Relaxed structures from a DFT study of B on As's site in GaAs (F-43m)

They can include metastable forms and reference structures, such as a clean host or a free molecule. Learned potentials proposed many of the starting structures, and made any amorphous part.

A periodic cell (As127BGa128), relaxed in HSE06:
256
Lattice="-11.3671 11.3671 11.3671 11.3671 -11.3671 11.3671 11.3671 11.3671 -11.3671" pbc="T T T"
As 12.787 9.943 -9.945
As 12.789 7.103 -7.104
As 9.945 9.945 -7.105
As 7.103 12.789 -7.104
Ga 5.696 5.697 -5.676
Ga 11.369 5.683 -5.683
Ga 8.526 8.526 -5.679
Ga 5.683 11.37 -5.683
Ga 11.366 11.366 -5.68
As 12.789 4.265 -4.26
As 9.947 7.104 -4.262
As 7.103 9.947 -4.262
As 4.265 12.789 -4.26
Ga 5.696 2.849 -2.828
Ga 11.369 2.842 -2.842
Ga 17.053 2.842 -2.843
Ga 2.848 5.696 -2.829
Ga 8.528 5.686 -2.839
Ga 14.209 5.689 -2.836
Ga 5.685 8.528 -2.839
Ga 11.368 8.527 -2.837
Ga 2.841 11.37 -2.842
Ga 8.526 11.368 -2.837
Ga 5.689 14.209 -2.836
Ga 2.841 17.053 -2.843
As 1.417 1.417 -1.413
As 12.789 1.421 -1.421
As 4.258 4.258 -1.418
As 9.947 4.263 -1.421
As 15.63 4.263 -1.421
As 7.103 7.103 -1.422
As 12.789 7.114 -1.411
As 4.262 9.947 -1.421
As 9.946 9.946 -1.419
As 1.421 12.789 -1.421
As 7.114 12.79 -1.411
As 4.263 15.631 -1.421
Ga 22.727 -0.007 0.005
Ga 2.836 2.836 0.008
Ga 8.526 2.846 0.001
Ga 14.209 2.844 0
Ga 19.887 2.84 -0.001
Ga 5.685 5.686 0.003
Ga 11.368 5.688 0.002
Ga 2.845 8.526 0.001
Ga 8.526 8.526 0.001
Ga 5.688 11.368 0.002
Ga 11.362 11.362 0.016
Ga 2.844 14.209 0.001
Ga 2.839 19.887 -0.001
As 12.787 -1.42 1.418
As 4.262 1.419 1.424
As 9.945 1.42 1.42
As 15.633 1.421 1.417
As 21.31 1.42 1.422
As 1.419 4.262 1.424
As 7.103 4.263 1.422
As 12.788 4.265 1.422
As 4.262 7.104 1.422
As 9.946 7.106 1.421
As 1.42 9.945 1.42
As 7.105 9.946 1.421
As 4.265 12.788 1.422
As 1.42 15.633 1.417
Ga 2.84 -0.004 2.845
Ga 8.522 0.001 2.841
Ga 14.207 0.003 2.838
Ga 19.889 -0.001 2.843
Ga -0.005 2.841 2.845
Ga 5.683 2.842 2.845
Ga 11.366 2.845 2.841
Ga 17.048 2.843 2.842
Ga 2.841 5.683 2.845
Ga 8.526 5.688 2.843
Ga 14.203 5.692 2.847
Ga 0 8.522 2.841
Ga 5.688 8.527 2.843
Ga 11.362 8.541 2.837
Ga 2.845 11.366 2.841
Ga 8.541 11.362 2.837
Ga 0.003 14.208 2.838
Ga 5.692 14.204 2.847
Ga 2.843 17.048 2.842
Ga -0.001 19.889 2.843
As 12.784 -4.255 4.259
As 4.266 -1.425 4.263
As 9.943 -1.42 4.263
As 15.629 -1.418 4.261
As 1.42 1.42 4.264
As 7.103 1.421 4.264
As 12.787 1.422 4.262
As -1.426 4.266 4.263
As 4.265 4.265 4.264
As 9.946 4.265 4.263
As 15.628 4.265 4.262
As 1.421 7.104 4.264
As 7.114 7.114 4.265
As 12.787 7.118 4.263
As -1.42 9.943 4.263
As 4.265 9.947 4.263
As 9.972 9.972 4.269
As -4.255 12.784 4.259
As 1.422 12.787 4.262
As 7.118 12.788 4.263
As -1.418 15.629 4.261
As 4.265 15.628 4.262
Ga 5.685 -5.685 5.684
Ga 2.842 -2.842 5.686
Ga 8.52 -2.843 5.682
Ga 14.203 -2.834 5.678
Ga 5.681 0 5.685
Ga 11.362 0.003 5.683
Ga -2.842 2.842 5.686
Ga 2.842 2.842 5.687
Ga 8.525 2.844 5.684
Ga 14.209 2.844 5.684
Ga -5.685 5.686 5.684
Ga -0.001 5.681 5.685
Ga 5.689 5.689 5.685
Ga 11.371 5.692 5.679
Ga -2.843 8.52 5.682
Ga 2.844 8.525 5.684
Ga 8.544 8.544 5.681
Ga 0.003 11.363 5.683
Ga 5.691 11.372 5.678
Ga -2.835 14.204 5.679
Ga 2.844 14.209 5.684
As 12.735 -7.094 7.115
As 4.263 -4.263 7.105
As 9.943 -4.266 7.102
As 15.625 -4.261 7.1
As 1.421 -1.42 7.107
As 7.102 -1.422 7.106
As 12.786 -1.418 7.104
As -1.421 1.421 7.107
As 4.261 1.42 7.107
As 9.941 1.421 7.108
As -4.263 4.264 7.105
As 1.419 4.261 7.107
As 7.104 4.263 7.106
As 12.786 4.265 7.103
As -1.422 7.102 7.106
As 4.263 7.104 7.106
As 9.948 7.108 7.102
As 15.625 7.106 7.1
As -4.266 9.943 7.103
As 1.42 9.942 7.108
As 7.108 9.948 7.102
As -7.094 12.735 7.115
As -1.418 12.786 7.104
As 4.265 12.787 7.103
As -4.261 15.625 7.1
As 7.106 15.625 7.1
Ga 8.518 -5.687 8.522
Ga 5.679 -2.84 8.529
Ga 11.361 -2.84 8.519
Ga 2.836 0.005 8.534
Ga 8.516 0.001 8.531
Ga 0.004 2.836 8.534
Ga 5.682 2.842 8.528
Ga 11.367 2.843 8.523
Ga -2.84 5.68 8.529
Ga 2.841 5.682 8.528
Ga 8.527 5.687 8.522
Ga -5.687 8.518 8.523
Ga 0.001 8.517 8.531
Ga 5.687 8.528 8.522
Ga 11.372 8.547 8.502
Ga -2.84 11.362 8.519
Ga 2.843 11.367 8.523
Ga 8.547 11.372 8.502
As 9.943 -7.107 9.944
As 7.103 -4.263 9.946
As 12.779 -4.261 9.948
As 4.26 -1.419 9.95
As 9.943 -1.422 9.946
As -1.419 4.26 9.95
As 4.258 4.258 9.948
As 9.945 4.264 9.944
As -4.263 7.103 9.946
As 7.104 7.104 9.945
As 12.784 7.115 9.934
As -7.107 9.943 9.944
As -1.422 9.943 9.946
As 4.263 9.945 9.944
As 9.946 9.946 9.941
As -4.261 12.779 9.948
As 7.114 12.784 9.933
As 1.42 1.421 9.96
As 7.091 1.417 9.957
As 1.417 7.091 9.957
Ga 5.679 -5.68 11.369
Ga 11.361 -5.69 11.369
Ga 2.839 -2.823 11.386
Ga 8.52 -2.841 11.368
Ga 5.659 0.005 11.389
Ga 11.367 -0.001 11.364
Ga -2.823 2.839 11.386
Ga 2.844 2.845 11.389
Ga 8.524 2.839 11.362
Ga -5.681 5.68 11.37
Ga 0.005 5.66 11.389
Ga 5.68 5.68 11.36
Ga 11.368 5.689 11.359
Ga -2.841 8.52 11.368
Ga 2.839 8.524 11.362
Ga 8.526 8.526 11.363
Ga -5.69 11.362 11.37
Ga -0.001 11.368 11.364
Ga 5.689 11.369 11.359
As 7.102 -7.103 12.787
As 4.259 -4.259 12.79
As 9.943 -4.263 12.787
As 1.426 -1.396 12.813
As 7.098 -1.421 12.788
As -1.396 1.427 12.813
As 4.217 1.393 12.822
As 9.947 1.42 12.785
As 1.393 4.218 12.821
As -4.26 4.26 12.79
As 7.101 4.261 12.785
As -7.104 7.102 12.788
As -1.421 7.099 12.788
As 4.26 7.102 12.785
As 9.945 7.104 12.785
As -4.263 9.943 12.788
As 7.104 9.945 12.785
Ga 8.516 -5.678 14.211
Ga 5.659 -2.82 14.214
Ga 8.529 -0.007 14.202
Ga 5.691 2.801 14.176
Ga -2.82 5.659 14.214
Ga 2.8 5.691 14.176
Ga 8.527 5.677 14.204
Ga -5.678 8.517 14.211
Ga -0.007 8.53 14.202
Ga 5.677 8.527 14.204
Ga 2.685 0.144 14.354
Ga 0.144 2.686 14.354
B 1.148 1.148 15.358
As 7.091 -4.252 15.626
As 4.217 -1.388 15.602
As -1.388 4.218 15.602
As 4.273 4.273 15.577
As -4.253 7.091 15.626
As 7.106 7.106 15.621
Ga 0.145 0.145 16.896
Ga 5.691 -0.033 17.01
Ga -0.033 5.691 17.01
Ga 2.844 -2.821 17.054
Ga -2.821 2.845 17.054
Ga 3.056 3.056 17.265
As 1.393 -1.388 18.427
As -1.388 1.393 18.427
Ga 2.8 -0.033 19.9
Ga -0.033 2.801 19.9

A periodic cell (As127BGa128, charge -2), relaxed in HSE06:
256
Lattice="-11.3671 11.3671 11.3671 11.3671 -11.3671 11.3671 11.3671 11.3671 -11.3671" pbc="T T T"
Ga 11.368 8.527 -8.529
As 12.788 7.104 -7.104
As 9.943 9.943 -7.104
As 7.104 12.788 -7.104
Ga 8.515 8.516 -5.687
Ga 11.365 11.365 -5.68
As 12.788 4.266 -4.259
As 9.943 7.102 -4.262
As 7.102 9.943 -4.262
As 4.265 12.788 -4.259
Ga 8.513 5.675 -2.85
Ga 5.675 8.514 -2.85
Ga 17.057 2.847 -2.842
Ga 14.204 5.693 -2.832
Ga 11.361 8.526 -2.835
Ga 8.526 11.362 -2.835
Ga 5.693 14.205 -2.832
Ga 2.847 17.057 -2.842
As 12.788 1.421 -1.421
As 4.256 4.257 -1.433
As 9.943 4.263 -1.423
As 15.63 4.266 -1.419
As 7.101 7.101 -1.424
As 12.79 7.118 -1.407
As 4.263 9.943 -1.423
As 9.949 9.949 -1.414
As 1.421 12.788 -1.421
As 7.118 12.79 -1.407
As 4.266 15.63 -1.419
Ga 11.368 -0.004 0.002
Ga 2.833 2.833 -0.017
Ga 8.515 2.838 -0.009
Ga 14.207 2.846 0.002
Ga 5.675 5.675 -0.011
Ga 11.361 5.69 0.001
Ga 2.837 8.516 -0.009
Ga 8.523 8.523 -0.002
Ga 5.69 11.362 0.001
Ga 11.361 11.361 0.041
Ga 2.846 14.208 0.002
As 4.261 1.42 1.416
As 9.943 1.421 1.418
As 15.632 1.421 1.418
As 1.42 4.261 1.416
As 7.102 4.263 1.418
As 12.787 4.268 1.423
As 4.263 7.102 1.418
As 9.948 7.111 1.424
As 1.421 9.943 1.418
As 7.11 9.949 1.424
As 4.268 12.788 1.423
As 1.42 15.633 1.418
Ga 2.843 -0.002 2.839
Ga 8.527 -0.004 2.843
Ga 14.21 -0.003 2.84
Ga 19.894 0.001 2.838
Ga -0.002 2.844 2.839
Ga 5.681 2.84 2.838
Ga 11.365 2.845 2.84
Ga 17.048 2.846 2.843
Ga 2.84 5.682 2.838
Ga 8.525 5.69 2.837
Ga -0.005 8.527 2.843
Ga 5.69 8.526 2.837
Ga 11.361 8.566 2.836
Ga 2.844 11.365 2.84
Ga 8.566 11.361 2.836
Ga -0.003 14.211 2.84
Ga 2.846 17.049 2.843
Ga 14.2 5.701 2.85
Ga 5.701 14.201 2.85
As 4.265 -1.424 4.263
As 9.948 -1.426 4.263
As 15.628 -1.426 4.262
As 1.421 1.421 4.263
As 7.104 1.421 4.263
As 12.788 1.421 4.263
As -1.424 4.266 4.263
As 4.265 4.266 4.263
As 9.948 4.268 4.262
As 15.628 4.268 4.263
As 1.421 7.104 4.263
As 7.118 7.118 4.265
As 12.788 7.129 4.263
As -1.427 9.948 4.263
As 4.268 9.948 4.262
As 9.997 9.998 4.289
As 1.421 12.788 4.263
As 7.129 12.788 4.263
As -1.427 15.628 4.262
As 4.268 15.628 4.263
Ga 5.69 -5.684 5.689
Ga 14.2 -2.859 5.675
Ga 2.84 -2.84 5.688
Ga 8.525 -2.848 5.689
Ga 5.681 0.001 5.688
Ga 11.365 -0.003 5.686
Ga 17.048 -0.004 5.683
Ga -2.84 2.841 5.688
Ga 2.843 2.843 5.687
Ga 8.527 2.846 5.682
Ga 14.21 2.845 5.685
Ga -5.684 5.69 5.689
Ga 0.001 5.682 5.688
Ga 5.693 5.693 5.679
Ga 11.375 5.701 5.675
Ga -2.849 8.526 5.689
Ga 2.846 8.527 5.682
Ga 8.562 8.563 5.662
Ga -0.003 11.365 5.685
Ga 5.701 11.376 5.675
Ga -2.86 14.2 5.676
Ga 2.844 14.211 5.685
Ga -0.005 17.049 5.683
As 4.263 -4.261 7.108
As 9.948 -4.269 7.102
As 15.624 -4.275 7.099
As 1.42 -1.419 7.11
As 7.102 -1.421 7.108
As 12.787 -1.426 7.103
As -1.42 1.42 7.11
As 4.261 1.421 7.11
As 9.943 1.421 7.108
As -4.261 4.263 7.108
As 1.421 4.261 7.11
As 7.106 4.266 7.105
As 12.788 4.268 7.103
As -1.422 7.102 7.108
As 4.266 7.106 7.105
As 9.952 7.117 7.099
As -4.269 9.949 7.102
As 1.42 9.943 7.108
As 7.117 9.952 7.099
As -1.427 12.787 7.103
As 4.268 12.789 7.103
As -4.275 15.624 7.099
Ga 8.523 -5.681 8.528
Ga 14.187 -5.721 8.488
Ga 5.674 -2.833 8.537
Ga 11.361 -2.848 8.525
Ga 2.833 0.008 8.543
Ga 8.515 0.004 8.535
Ga 14.207 -0.004 8.524
Ga 0.008 2.833 8.543
Ga 5.683 2.847 8.532
Ga 11.368 2.846 8.524
Ga -2.833 5.675 8.537
Ga 2.847 5.683 8.532
Ga 8.534 5.695 8.517
Ga -5.682 8.523 8.528
Ga 0.004 8.516 8.535
Ga 5.695 8.534 8.517
Ga 11.389 8.563 8.488
Ga -2.849 11.362 8.525
Ga 2.846 11.368 8.524
Ga 8.562 11.389 8.488
Ga -5.721 14.187 8.488
Ga -0.005 14.208 8.524
As 9.948 -7.107 9.94
As 12.79 -4.276 9.933
As 9.943 -1.421 9.949
As 9.946 4.266 9.944
As 7.108 7.108 9.943
As 12.786 7.118 9.933
As -7.107 9.949 9.94
As -1.422 9.943 9.948
As 4.266 9.946 9.944
As 9.952 9.952 9.934
As -4.276 12.79 9.933
As 7.118 12.786 9.933
As 7.1 -4.259 9.95
As 4.256 -1.415 9.959
As 1.421 1.421 9.971
As 7.091 1.419 9.96
As -1.415 4.257 9.959
As 4.26 4.26 9.953
As -4.259 7.101 9.95
As 1.419 7.091 9.96
Ga 8.525 -8.52 11.361
Ga 5.675 -5.672 11.376
Ga 11.361 -5.684 11.361
Ga 2.819 -2.804 11.405
Ga 8.513 -2.833 11.376
Ga 5.646 0.022 11.405
Ga 11.362 0.001 11.369
Ga -2.805 2.82 11.405
Ga 2.848 2.848 11.408
Ga 8.519 2.847 11.368
Ga 0.022 5.646 11.405
Ga -5.672 5.675 11.376
Ga 5.685 5.686 11.365
Ga 11.371 5.693 11.358
Ga -8.52 8.526 11.361
Ga -2.833 8.514 11.376
Ga 2.847 8.519 11.368
Ga 8.534 8.534 11.356
Ga -5.684 11.362 11.361
Ga 5.693 11.371 11.358
As 9.948 -9.946 12.783
As 7.102 -7.101 12.788
As 4.256 -4.25 12.794
As 9.943 -4.261 12.788
As 1.446 -1.37 12.84
As 7.091 -1.415 12.794
As -1.37 1.447 12.84
As 4.211 1.395 12.84
As 9.94 1.421 12.79
As 1.395 4.211 12.84
As -4.25 4.257 12.794
As 7.098 4.26 12.791
As -7.101 7.102 12.788
As -1.415 7.092 12.794
As 4.26 7.098 12.791
As 9.946 7.106 12.785
As -9.946 9.948 12.783
As -4.261 9.943 12.788
As 1.421 9.941 12.79
As 7.106 9.946 12.785
Ga 8.515 -5.674 14.213
Ga 5.646 -2.804 14.231
Ga 8.507 0.008 14.218
Ga 5.643 2.848 14.203
Ga -2.805 5.646 14.231
Ga 2.847 5.643 14.203
Ga 8.519 5.683 14.204
Ga -5.674 8.516 14.213
Ga 0.008 8.508 14.217
Ga 5.683 8.519 14.204
Ga 2.624 0.217 14.426
Ga 0.217 2.625 14.426
As 7.091 -4.249 15.628
As 4.211 -1.369 15.604
B 1.42 1.421 15.63
As 7.08 1.421 15.63
As -1.37 4.211 15.604
As -4.249 7.091 15.628
As 1.421 7.08 15.63
As 7.091 7.091 15.632
As 4.211 4.211 15.656
Ga 0.216 0.217 16.834
Ga 2.624 2.625 16.834
Ga 5.646 5.646 17.029
Ga 2.847 -2.801 17.057
Ga 5.643 -0.006 17.057
Ga -2.802 2.848 17.057
Ga -0.006 5.643 17.057
As 1.395 -1.369 18.42
As -1.37 1.395 18.421
As 4.211 1.447 18.421
As 1.446 4.211 18.421
As 4.26 -4.256 18.469
As -4.257 4.26 18.469
Ga 2.847 -0.006 19.852
Ga -0.006 2.848 19.852
As 1.421 1.421 21.289
Ga 0.008 0.008 22.717

A periodic cell (As127BGa128, charge -2), relaxed in DD-r2SCAN (8.6% exact exchange):
256
Lattice="-11.3151 11.3151 11.3151 11.3151 -11.3151 11.3151 11.3151 11.3151 -11.3151" pbc="T T T"
Ga 11.316 8.488 -8.49
As 12.729 7.072 -7.072
As 9.897 9.898 -7.072
As 7.071 12.73 -7.072
Ga 8.476 8.477 -5.662
Ga 11.313 11.314 -5.654
As 12.729 4.246 -4.24
As 9.897 7.07 -4.243
As 7.069 9.898 -4.243
As 4.246 12.73 -4.24
Ga 16.978 2.834 -2.829
Ga 8.474 5.649 -2.837
Ga 14.139 5.667 -2.819
Ga 5.648 8.475 -2.837
Ga 11.309 8.487 -2.822
Ga 8.486 11.31 -2.822
Ga 5.666 14.14 -2.819
Ga 2.834 16.979 -2.829
As 12.729 1.415 -1.414
As 4.237 4.237 -1.427
As 9.897 4.244 -1.416
As 15.558 4.247 -1.412
As 7.068 7.069 -1.418
As 12.731 7.085 -1.401
As 4.243 9.898 -1.416
As 9.903 9.903 -1.408
As 1.414 12.73 -1.414
As 7.085 12.732 -1.401
As 4.246 15.559 -1.412
Ga 11.316 -0.004 0.002
Ga 2.82 2.821 -0.017
Ga 8.476 2.825 -0.009
Ga 14.142 2.833 0.002
Ga 5.648 5.649 -0.011
Ga 11.309 5.664 0.001
Ga 2.824 8.477 -0.009
Ga 8.484 8.485 -0.002
Ga 5.663 11.31 0.001
Ga 11.309 11.31 0.04
Ga 2.832 14.143 0.002
As 4.241 1.414 1.409
As 9.897 1.415 1.412
As 15.561 1.414 1.412
As 1.413 4.242 1.409
As 7.069 4.244 1.411
As 12.728 4.249 1.416
As 4.243 7.07 1.411
As 9.903 7.078 1.417
As 1.414 9.898 1.412
As 7.078 9.903 1.417
As 4.248 12.729 1.416
As 1.414 15.561 1.412
Ga 2.83 -0.001 2.826
Ga 8.488 -0.004 2.83
Ga 14.145 -0.003 2.827
Ga 19.803 0.001 2.825
Ga -0.002 2.831 2.826
Ga 5.655 2.828 2.825
Ga 11.313 2.832 2.827
Ga 16.97 2.833 2.83
Ga 2.827 5.656 2.825
Ga 8.486 5.664 2.824
Ga 14.135 5.675 2.837
Ga -0.005 8.488 2.83
Ga 5.663 8.487 2.824
Ga 11.309 8.526 2.823
Ga 2.831 11.314 2.827
Ga 8.526 11.31 2.823
Ga -0.003 14.146 2.827
Ga 5.674 14.136 2.837
Ga 2.832 16.971 2.83
As 4.246 -1.417 4.243
As 9.902 -1.419 4.244
As 15.556 -1.419 4.243
As 1.414 1.415 4.243
As 7.071 1.415 4.243
As 12.729 1.415 4.243
As -1.418 4.246 4.243
As 4.246 4.246 4.244
As 9.902 4.249 4.243
As 15.556 4.249 4.244
As 1.414 7.072 4.243
As 7.085 7.085 4.245
As 12.729 7.096 4.243
As -1.42 9.903 4.244
As 4.248 9.902 4.243
As 1.414 12.73 4.243
As 7.095 12.73 4.243
As -1.42 15.557 4.243
As 4.248 15.557 4.244
As 9.951 9.952 4.269
Ga 14.135 -2.846 5.65
Ga 11.323 5.675 5.65
Ga 8.523 8.523 5.636
Ga 5.674 11.323 5.65
Ga -2.847 14.136 5.65
Ga 5.663 -5.658 5.663
Ga 2.827 -2.827 5.662
Ga 8.486 -2.835 5.663
Ga 5.655 0.001 5.662
Ga 11.313 -0.003 5.659
Ga 16.97 -0.004 5.657
Ga -2.828 2.828 5.662
Ga 2.83 2.831 5.661
Ga 8.488 2.833 5.657
Ga 14.145 2.832 5.659
Ga -5.658 5.664 5.663
Ga 0.001 5.656 5.662
Ga 5.666 5.667 5.653
Ga -2.836 8.487 5.663
Ga 2.832 8.488 5.656
Ga -0.003 11.314 5.659
Ga 2.831 14.146 5.659
Ga -0.005 16.971 5.657
As 15.552 -4.255 7.066
As 4.243 -4.241 7.075
As 9.903 -4.249 7.07
As 1.413 -1.413 7.078
As 7.069 -1.414 7.075
As 12.728 -1.419 7.071
As -1.413 1.414 7.077
As 4.241 1.415 7.077
As 9.897 1.414 7.075
As -4.242 4.244 7.075
As 1.414 4.242 7.077
As 7.073 4.247 7.072
As 12.729 4.249 7.071
As -1.415 7.07 7.075
As 4.246 7.074 7.072
As 9.906 7.085 7.066
As -4.25 9.903 7.07
As 1.414 9.898 7.075
As 7.084 9.907 7.066
As -1.42 12.729 7.071
As 4.248 12.73 7.071
As -4.256 15.553 7.066
Ga 14.121 -5.694 8.45
Ga 11.337 8.523 8.45
Ga 8.523 11.337 8.45
Ga -5.695 14.122 8.45
Ga 8.484 -5.655 8.489
Ga 5.648 -2.82 8.498
Ga 11.309 -2.835 8.486
Ga 2.82 0.008 8.504
Ga 8.476 0.004 8.496
Ga 14.142 -0.004 8.485
Ga 0.008 2.821 8.504
Ga 5.657 2.834 8.493
Ga 11.316 2.833 8.485
Ga -2.821 5.649 8.498
Ga 2.834 5.657 8.493
Ga 8.494 5.669 8.478
Ga -5.656 8.484 8.489
Ga 0.004 8.477 8.496
Ga 5.668 8.495 8.478
Ga -2.836 11.31 8.486
Ga 2.832 11.317 8.485
Ga -0.005 14.143 8.485
As 9.903 -7.074 9.895
As 12.731 -4.256 9.888
As 7.068 -4.239 9.905
As 4.237 -1.408 9.913
As 9.897 -1.415 9.903
As 1.414 1.415 9.925
As 7.058 1.413 9.914
As -1.409 4.238 9.913
As 4.24 4.241 9.907
As 9.9 4.247 9.899
As -4.24 7.068 9.905
As 1.412 7.059 9.914
As 7.075 7.076 9.897
As 12.727 7.085 9.888
As -7.075 9.903 9.895
As -1.415 9.898 9.903
As 4.246 9.901 9.899
As 9.906 9.907 9.888
As -4.257 12.732 9.888
As 7.085 12.728 9.888
Ga 8.486 -8.481 11.309
Ga 11.309 -5.658 11.309
Ga 5.648 -5.646 11.324
Ga 8.474 -2.82 11.324
Ga 11.31 0.001 11.317
Ga 8.479 2.834 11.316
Ga -5.647 5.649 11.324
Ga 5.659 5.66 11.313
Ga 11.319 5.667 11.306
Ga -8.482 8.487 11.309
Ga -2.821 8.475 11.324
Ga 2.834 8.48 11.316
Ga 8.494 8.495 11.304
Ga -5.658 11.31 11.309
Ga 5.666 11.32 11.306
Ga 2.806 -2.792 11.352
Ga 5.62 0.022 11.352
Ga -2.792 2.807 11.352
Ga 2.834 2.835 11.355
Ga 0.022 5.621 11.352
As 9.902 -9.9 12.724
As 7.069 -7.069 12.729
As 4.237 -4.23 12.736
As 9.897 -4.241 12.729
As 7.059 -1.408 12.736
As 9.895 1.415 12.731
As -4.231 4.237 12.736
As 7.065 4.241 12.732
As -7.069 7.07 12.729
As -1.409 7.06 12.736
As 4.24 7.066 12.732
As 9.9 7.074 12.727
As -9.901 9.902 12.724
As -4.242 9.898 12.729
As 1.414 9.896 12.731
As 7.073 9.901 12.726
As 1.439 -1.364 12.78
As -1.364 1.44 12.78
As 4.192 1.39 12.78
As 1.389 4.193 12.78
Ga 8.476 -5.648 14.148
Ga 5.617 2.835 14.138
Ga 2.834 5.618 14.138
Ga 8.479 5.657 14.139
Ga -5.649 8.477 14.148
Ga 5.657 8.48 14.139
Ga 5.62 -2.792 14.166
Ga 8.468 0.008 14.152
Ga -2.792 5.621 14.166
Ga 0.008 8.469 14.152
Ga 2.614 0.215 14.359
Ga 0.214 2.614 14.359
As 4.192 -1.364 15.533
As -1.364 4.193 15.533
As 7.058 -4.23 15.557
B 1.414 1.415 15.558
As 7.048 1.415 15.558
As 4.192 4.193 15.584
As 1.414 7.048 15.558
As -4.23 7.059 15.557
As 7.058 7.059 15.56
Ga 0.214 0.215 16.758
Ga 2.613 2.614 16.758
Ga 2.834 -2.789 16.979
Ga 5.617 -0.005 16.979
Ga -2.789 2.835 16.979
Ga -0.006 5.618 16.979
Ga 5.62 5.621 16.951
As 1.389 -1.364 18.337
As -1.364 1.389 18.337
As 4.192 1.44 18.337
As 1.439 4.193 18.337
As 4.24 -4.237 18.385
As -4.238 4.241 18.385
Ga 2.834 -0.005 19.762
Ga -0.006 2.835 19.762
As 1.414 1.415 21.192
Ga 0.008 0.008 22.613
